Relaxed structures from a DFT study of N on O's site in amorphous In-Ga-Zn oxide (In:Ga:Zn = 1:4:1)

They can include metastable forms and reference structures, such as a clean host or a free molecule. Learned potentials proposed many of the starting structures, and made any amorphous part.

A periodic cell (Ga48In12NO101Zn12, charge -1), relaxed in HSE06:
174
Lattice="12.9088 0 0 0 12.9088 0 0 0 12.9088" pbc="T T T"
In 2.674 10.001 0.042
Ga 6.698 4.147 0.2
In 1.046 0.053 0.325
O 7.847 1.417 0.327
O 10.83 9.297 0.312
O 6.78 6.005 0.377
O 4.862 10.686 0.502
O 12.207 1.241 0.829
O 12.833 3.759 0.988
Zn 10.528 0.227 1.122
Ga 0.846 5.355 1.124
Ga 6.435 9.461 1.141
Ga 4.349 12.364 1.093
Ga 8.818 6.613 1.156
O 7.908 10.614 1.202
O 12.782 11.39 1.181
O 9.885 2.201 1.35
O 4.246 6.523 1.363
In 11.867 7.936 1.546
O 2.57 12.191 1.485
O 3.683 2.875 1.605
O 8.971 4.873 1.597
O 6.731 3.317 1.819
O 7.577 7.843 1.9
O 2.312 9.546 2.014
Ga 11.608 2.7 2.067
Ga 5.957 6.87 2.068
Ga 8.176 2.134 2.243
O 0.584 6.853 2.156
O 10.147 7.232 2.363
O 5.331 8.738 2.47
Ga 0.792 10.535 2.562
O 4.649 0.332 2.682
O 9.469 12.677 2.748
In 5.261 2.406 2.902
Ga 2.469 3.081 2.945
O 1.722 4.718 2.858
Zn 3.536 5.716 3.017
Ga 8.483 11.104 2.957
Ga 3.612 8.968 3.135
O 12.691 9.118 3.137
O 11.4 4.149 3.224
Ga 9.605 4.597 3.28
O 1.737 1.532 3.485
Zn 2.827 12.794 3.517
O 11.77 1.419 3.607
O 5.535 5.961 3.598
O 6.914 1.32 3.689
O 8.903 2.94 3.771
O 2.852 7.401 3.806
O 6.869 11.114 3.816
Ga 0.858 7.723 3.867
O 1.325 11.582 3.939
In 9.077 7.928 4.027
O 9.446 9.982 3.991
O 3.936 3.597 4.085
Zn 5.767 12.579 4.149
Ga 10.553 0.158 4.207
Zn 0.052 4.722 4.208
O 4.168 10.13 4.425
O 8.98 5.808 4.53
Zn 6.077 9.483 4.472
Ga 0.34 1.586 4.681
O 12.735 6.49 4.822
O 11.485 11.614 4.776
O 7.185 7.997 4.912
Ga 6.057 6.576 5.285
O 4.118 12.768 5.292
In 7.98 2.029 5.441
O 0.557 3.24 5.417
O 1.437 8.54 5.487
Ga 0.381 11.413 5.524
O 10.466 8.322 5.632
O 9.568 0.664 5.682
Ga 10.61 10.18 5.666
Ga 3.86 4.318 5.811
Ga 2.947 7.486 5.835
O 4.768 7.746 5.937
Ga 3.599 11.063 5.926
O 0.42 0.355 6.053
O 5.526 4.99 6.204
O 2.631 5.656 6.163
Ga 11.692 7.104 6.163
Ga 8.962 5.394 6.323
O 6.128 2.215 6.534
O 8.251 3.732 6.601
O 1.928 10.956 6.615
Zn 4.436 1.26 6.703
O 12.39 10.213 6.652
O 3.199 2.915 6.789
O 10.677 5.701 6.821
O 9.523 10.98 7.01
Ga 1.416 3.34 7.055
O 4.778 10.426 7.169
Ga 6.533 3.882 7.327
O 7.632 6.246 7.252
Ga 1.048 9.341 7.302
Ga 9.856 12.765 7.379
Zn 5.368 8.601 7.585
O 12.588 7.616 7.747
O 2.481 8.059 7.694
Ga 0.237 0.35 7.88
O 0.469 4.619 7.94
O 8.671 1.184 8.131
In 1.587 6.272 8.223
O 11.426 0.047 8.347
O 4.239 0.216 8.316
O 1.045 2.009 8.338
Zn 11.388 4.701 8.268
O 7.061 8.893 8.448
O 11.287 2.812 8.582
Ga 7.974 7.35 8.64
Ga 5.034 11.51 8.628
O 9.601 8.235 8.78
In 8.558 10.228 8.807
O 6.846 11.731 8.751
Ga 9.586 2.475 9.146
O 4.735 7.442 9.05
Ga 11.283 7.601 9.077
O 1.366 12.545 9.11
N 6.01 4.222 9.184
O 9.069 4.192 9.199
Zn 2.782 0.932 9.339
O 2.998 5.06 9.297
O 1.358 9.676 9.305
Ga 7.761 0.21 9.499
Ga 4.694 5.679 9.521
Ga 12.763 2.628 9.645
O 9.262 11.982 9.628
O 11.293 5.912 9.766
In 3.159 8.642 9.772
O 4.411 10.424 10.024
Ga 5.363 2.766 10.233
Ga 7.655 4.653 10.158
O 7.502 6.518 10.294
O 1.409 6.985 10.295
Ga 1.051 11.187 10.256
O 6.588 1.356 10.409
O 3.629 2.249 10.401
In 10.906 12.816 10.584
O 9.377 1.503 10.744
O 11.613 8.418 10.704
Zn 1.799 5.014 10.827
O 12.408 1.321 10.905
O 0.301 3.86 10.913
O 12.264 11.273 11.01
O 8.817 9.698 11.166
O 4.871 6.113 11.372
Ga 0.278 7.736 11.493
Zn 5.64 10.448 11.465
In 10.99 5.351 11.701
Ga 6.444 7.047 11.734
Ga 10.039 8.505 11.72
O 7.053 11.865 11.711
O 8.044 3.928 11.844
O 1.991 11.583 11.803
O 3.278 8.333 11.911
O 5.378 3.381 12.047
O 10.857 3.395 12.06
Ga 6.572 0.692 12.166
O 9.56 6.837 12.342
O 6.326 8.76 12.315
Ga 9.245 2.516 12.362
Ga 12.722 2.622 12.358
Ga 8.595 11.075 12.379
In 3.565 2.399 12.518
O 10.146 12.039 12.524
O 1.614 1.876 12.551
Ga 3.568 6.631 12.605
O 0.625 9.15 12.614
Ga 12.129 10.448 12.629
O 4.832 0.654 12.724
O 2.213 5.383 12.72
O 12.458 6.468 12.705

A periodic cell (Ga48In12O102Zn12), relaxed in r2SCAN:
174
Lattice="12.9088 0 0 0 12.9088 0 0 0 12.9088" pbc="T T T"
In 2.714 10.035 0.069
O 7.992 1.121 0.194
In 1.128 0.08 0.278
O 10.82 9.277 0.27
O 6.813 6.071 0.502
O 4.889 10.832 0.565
O 12.296 1.258 0.71
O 12.687 3.807 0.847
Ga 7.389 4.347 0.774
Zn 10.778 0.088 0.98
Ga 0.821 5.337 1.107
Ga 4.4 12.534 1.123
Ga 8.941 6.791 1.237
O 7.981 10.679 1.15
O 12.81 11.438 1.162
O 9.925 2.123 1.251
O 4.236 6.463 1.442
Ga 6.342 9.809 1.404
O 3.793 2.974 1.526
In 11.947 7.988 1.496
O 2.63 12.305 1.512
O 8.922 4.947 1.608
O 6.79 2.942 1.745
Ga 11.604 2.675 1.999
O 2.329 9.591 2.04
Ga 8.277 1.675 2.114
O 0.67 6.891 2.096
Ga 5.979 6.937 2.095
O 7.68 7.84 2.139
O 10.274 7.257 2.429
O 5.267 8.678 2.457
O 9.968 12.373 2.546
Ga 0.782 10.57 2.578
O 4.725 0.489 2.711
Ga 2.496 3.095 2.837
O 1.561 4.626 2.79
Ga 8.391 11.38 2.933
In 5.317 2.53 3.098
Zn 3.598 5.65 3.081
O 12.707 9.13 3.14
O 11.31 4.102 3.18
Ga 3.57 8.902 3.171
O 7.684 0.333 3.269
Ga 9.52 4.477 3.311
O 6.553 10.869 3.319
O 11.898 1.4 3.507
O 1.871 1.55 3.51
O 8.772 2.815 3.599
O 5.651 5.914 3.594
Zn 2.908 12.784 3.589
O 2.848 7.308 3.842
Ga 0.855 7.692 3.848
O 3.857 3.819 4.034
In 8.974 8.023 3.977
O 1.373 11.584 3.959
Ga 10.732 0.066 4.078
O 9.169 10.152 4.125
Zn 5.875 12.594 4.074
Zn 12.892 4.666 4.157
O 8.853 5.776 4.439
Zn 6.068 9.399 4.481
Ga 0.422 1.574 4.649
O 4.143 9.939 4.556
O 12.735 6.442 4.774
O 11.575 11.514 4.754
O 6 1.698 4.935
O 7.164 7.977 5.099
In 8.065 1.854 5.292
Ga 6.046 6.501 5.309
O 4.125 12.648 5.32
O 0.471 3.23 5.418
O 10.456 8.326 5.51
O 1.405 8.504 5.488
Ga 0.403 11.352 5.546
O 9.745 0.616 5.559
Ga 10.541 10.178 5.592
Ga 3.894 4.32 5.886
Ga 2.907 7.442 5.862
O 0.462 0.333 6.02
O 4.729 7.597 6.04
Ga 3.588 10.984 5.971
Ga 11.66 7.104 6.071
Ga 8.918 5.289 6.2
O 5.599 4.887 6.25
O 2.586 5.595 6.256
O 8.226 3.592 6.42
Zn 4.612 1.333 6.454
O 10.637 5.654 6.644
O 3.174 2.833 6.685
O 12.376 10.17 6.705
O 1.914 10.925 6.668
Ga 1.414 3.335 6.999
O 9.512 10.94 6.978
Ga 1.027 9.316 7.323
O 4.679 10.377 7.314
Ga 9.929 12.708 7.255
O 7.659 5.971 7.408
Ga 6.77 4.055 7.591
Zn 5.323 8.534 7.626
O 5.871 2.389 7.66
O 12.531 7.493 7.719
O 2.447 8.038 7.717
Ga 0.288 0.333 7.843
O 8.665 1.018 7.992
O 0.42 4.531 7.998
Zn 11.364 4.734 8.1
In 1.531 6.238 8.221
O 11.459 0.052 8.278
O 1.023 2.025 8.335
O 4.329 0.333 8.543
O 11.105 2.895 8.527
O 7.019 8.749 8.477
Ga 7.946 7.213 8.729
O 9.55 8.158 8.686
In 8.534 10.124 8.741
Ga 5.02 11.486 8.731
O 6.845 11.655 8.692
Ga 9.428 2.403 9.008
O 8.343 3.841 9.041
Ga 11.214 7.517 9.035
O 1.433 12.542 9.083
O 4.707 7.438 9.189
Ga 5.248 1.881 9.282
O 2.909 5.006 9.336
O 5.87 4.437 9.369
O 1.337 9.652 9.352
Ga 7.851 0.068 9.474
Zn 2.629 1.053 9.46
Ga 12.652 2.753 9.518
O 9.308 11.83 9.627
Ga 4.549 5.692 9.68
O 10.949 5.808 9.664
In 3.127 8.641 9.812
O 4.396 10.418 10.137
O 6.648 1.264 10.328
O 1.375 6.983 10.287
Ga 1.137 11.199 10.266
O 3.806 2.307 10.381
Ga 7.433 4.577 10.406
O 7.509 6.457 10.448
In 10.962 12.784 10.451
O 9.348 1.4 10.604
O 11.584 8.342 10.646
O 12.393 1.389 10.761
O 0.145 3.971 10.864
Zn 1.721 5.043 10.866
O 12.361 11.323 10.984
O 8.761 9.577 11.141
O 4.872 6.002 11.528
Ga 0.296 7.833 11.468
Zn 5.693 10.317 11.518
O 7.071 11.762 11.604
In 11.119 5.31 11.661
Ga 10.032 8.441 11.699
Ga 6.405 7.08 11.846
O 2.109 11.635 11.789
O 10.732 3.351 11.912
O 7.826 3.726 11.991
O 3.233 8.292 11.977
Ga 6.606 0.58 12.068
Ga 12.675 2.614 12.245
Ga 9.233 2.341 12.262
Ga 8.633 11.006 12.328
O 1.636 1.916 12.365
O 9.619 6.781 12.403
O 10.269 11.901 12.4
In 3.581 2.457 12.45
O 6.275 8.752 12.543
O 0.598 9.235 12.604
Ga 12.036 10.539 12.609
O 4.901 0.791 12.692
O 2.233 5.276 12.732
O 12.522 6.495 12.657
Ga 3.536 6.602 12.707
